Relaxed structures: P21/c Pd7Se2(100) on P-62m Pd2Si(11-21)

2 cells of Pd7Se2(100) on 2 of Pd2Si(11-21), with [001] along [11-2-6]; the film is strained by +4.4% and +0.6% in the plane and −3.5% along its normal. The learned potential PET-MAD placed the film on the substrate, for up to three pairs of terminations. DFT then relaxed up to 6 Å on each side of the interface, with the rest of the substrate held and the rest of the film rigid, and the same atoms of each slab alone.

The strained slab of P21/c Pd7Se2(100) alone (84 Pd and 24 Se atoms), relaxed in r2SCAN+rVV10:
108
Lattice="-6.1629 7.252 0 -8.5335 -7.252 0 0 0 28" pbc="T T F"
Se -6.351 -1.553 6.667
Se -9.774 1.78 6.654
Se -2.084 2.072 6.666
Se -5.508 5.409 6.656
Pd -10.609 -2.814 6.991
Pd -6.341 0.813 6.992
Pd -12.108 2.16 6.992
Pd -7.843 5.786 6.993
Pd -8.529 -4.347 7.799
Pd -4.262 -0.722 7.803
Pd -10.932 -0.143 7.792
Pd -6.665 3.483 7.793
Pd -8.396 -1.535 8.067
Pd -13.73 0.176 8.059
Pd -4.128 2.092 8.068
Pd -9.464 3.799 8.057
Pd -6.008 -2.98 8.598
Pd -1.741 0.646 8.598
Pd -8.423 1.213 8.59
Pd -4.156 4.84 8.591
Se -7.154 -5.171 9.608
Se -10.352 -1.635 9.602
Se -2.887 -1.55 9.607
Se -6.085 1.991 9.602
Pd -10.585 -4.076 9.673
Pd -6.32 -0.45 9.673
Pd -10.868 1.929 9.668
Pd -6.601 5.556 9.668
Pd -8.053 -2.918 10.639
Pd -12.42 -0.381 10.636
Pd -3.785 0.707 10.639
Pd -8.154 3.246 10.635
Pd -8.936 -6.172 11.015
Pd -4.67 -2.546 11.016
Pd -9.056 -0.049 11.005
Pd -4.788 3.577 11.005
Pd -6.309 -4.821 11.936
Pd -10.809 -2.417 11.941
Pd -2.042 -1.195 11.936
Pd -6.542 1.209 11.941
Se -6.711 -1.326 12.011
Se -9.934 2.161 11.998
Se -2.444 2.3 12.011
Se -5.668 5.787 11.998
Pd -8.841 -4.125 13.096
Pd -4.574 -0.499 13.096
Pd -11.092 0.203 13.084
Pd -6.825 3.829 13.084
Pd -8.667 -1.346 13.486
Pd -13.883 0.466 13.486
Pd -4.4 2.28 13.486
Pd -9.616 4.092 13.486
Pd -6.244 -2.901 13.887
Pd -12.762 -2.191 13.877
Pd -1.978 0.725 13.887
Pd -8.496 1.435 13.877
Se -7.406 -4.858 14.974
Pd -10.794 -3.902 15.031
Se -10.624 -1.367 14.961
Se -3.139 -1.232 14.974
Pd -6.527 -0.276 15.031
Pd -11.031 2.128 15.035
Se -6.358 2.259 14.961
Pd -6.764 5.754 15.035
Pd -8.329 -2.67 16.005
Pd -12.636 -0.111 16.002
Pd -4.063 0.956 16.005
Pd -8.37 3.515 16.002
Pd -9.207 -5.936 16.336
Pd -4.941 -2.31 16.336
Pd -9.236 0.25 16.326
Pd -4.969 3.876 16.326
Pd -6.479 -4.549 17.284
Pd -11.074 -2.211 17.285
Pd -2.212 -0.923 17.284
Pd -6.808 1.415 17.285
Se -6.854 -1.126 17.396
Se -10.125 2.32 17.39
Se -2.588 2.5 17.396
Se -5.859 5.946 17.39
Pd -9.081 -3.958 18.468
Pd -4.814 -0.332 18.468
Pd -11.246 0.442 18.457
Pd -6.979 4.069 18.457
Pd -7.885 -6.51 18.616
Pd -3.619 -2.884 18.616
Pd -8.924 -1.139 18.623
Pd -4.657 2.487 18.623
Pd -6.678 -2.772 19.289
Pd -12.801 -1.74 19.294
Pd -2.412 0.854 19.289
Pd -8.534 1.886 19.294
Pd -11.305 -3.878 20.364
Pd -7.038 -0.252 20.364
Pd -10.966 2.652 20.352
Pd -6.699 6.278 20.352
Pd -8.986 -5.399 20.852
Pd -4.719 -1.773 20.852
Pd -9.847 0.113 20.853
Pd -5.58 3.739 20.853
Pd -8.929 -2.536 20.996
Pd -12.677 0.525 20.991
Pd -4.662 1.09 20.996
Pd -8.41 4.151 20.991
Se -6.98 -4.205 21.346
Se -2.714 -0.579 21.346
Se -11.353 -1.665 21.358
Se -7.086 1.961 21.358
